Relaxed surfaces of RhMg2Te3 (P63/mmc)

Miller indices refer to the conventional cell with roughly a = 4.1 Å, c = 19.1 Å. A slab's termination, or an adsorbate's site, needn't be the most stable one. Unless it was free, the lattice is the bulk crystal's, which may come from another functional.

A (10-16) slab (20 Mg, 10 Rh and 30 Te atoms, net moment 1.6 μB), relaxed in r2SCAN:
60
Lattice="4.238 0 0 0 28.928 0 0 0 25.0707" pbc="T T F"
Te 2.119 28.832 7.062
Te 2.119 19.308 7.506
Te 2.119 9.951 7.62
Mg 0 1.65 7.741
Te 2.119 13.569 7.705
Te 2.119 4.131 7.991
Mg 2.119 7.028 8.014
Rh 0 11.662 7.979
Mg 0 21.082 8.096
Rh 2.119 26.299 8.079
Mg 2.119 16.383 8.167
Te 2.119 23.595 8.191
Te 0 26.02 9.408
Mg 0 13.638 9.831
Te 0 7.258 9.918
Rh 0 23.393 9.949
Mg 2.119 28.274 9.92
Mg 0 4.242 10.038
Te 0 16.647 10.054
Rh 2.119 9.025 10.167
Te 0 10.668 10.401
Mg 2.119 18.779 10.372
Te 0 1.275 10.58
Te 0 20.788 10.893
Te 2.119 23.492 11.713
Te 2.119 13.584 12.112
Te 2.119 4.374 12.289
Mg 0 25.595 12.294
Rh 0 6.082 12.535
Mg 2.119 10.716 12.49
Rh 2.119 20.546 12.535
Mg 2.119 1.449 12.581
Te 2.119 7.791 12.782
Mg 0 15.497 12.777
Te 2.119 27.509 12.959
Te 2.119 17.601 13.357
Te 0 20.304 14.177
Te 0 10.889 14.491
Te 0 1.496 14.67
Mg 2.119 22.314 14.699
Rh 2.119 3.14 14.904
Mg 0 7.923 15.033
Te 0 24.445 15.017
Rh 0 17.7 15.122
Te 0 4.906 15.153
Mg 2.119 12.819 15.15
Mg 0 27.455 15.24
Te 0 15.073 15.663
Te 2.119 17.497 16.88
Mg 2.119 24.709 16.904
Rh 2.119 14.793 16.991
Mg 0 20.011 16.975
Rh 0 0.502 17.091
Mg 2.119 5.136 17.057
Te 2.119 8.033 17.08
Mg 0 10.515 17.33
Te 2.119 27.523 17.366
Te 2.119 2.213 17.45
Te 2.119 21.785 17.564
Te 2.119 12.261 18.009

A (0001) slab (8 Mg, 4 Rh and 12 Te atoms, net moment 1.9 μB), relaxed in r2SCAN with the first 12 atoms held:
24
Lattice="4.238 0 0 0 7.3404 0 0 0 33.0989" pbc="T T F"
Te 2.119 1.223 13.149
Te 0 4.894 13.149
Mg 0 0 14.846
Mg 2.119 3.67 14.846
Te 0 2.447 16.549
Te 2.119 6.117 16.549
Rh 0 0 17.839
Rh 2.119 3.67 17.839
Te 2.119 1.223 19.128
Te 0 4.894 19.128
Mg 0 0 20.831
Mg 2.119 3.67 20.831
Te 2.119 1.282 7.422
Rh 0 0.122 8.701
Rh 2.119 3.485 8.881
Te 2.119 6.05 9.614
Te 0 2.469 9.791
Mg 0 7.276 11.408
Mg 2.119 3.727 11.542
Te 2.119 6.12 22.32
Te 0 2.382 22.828
Mg 0 7.118 24.04
Mg 2.119 4.153 24.479
Te 0 5.219 25.96
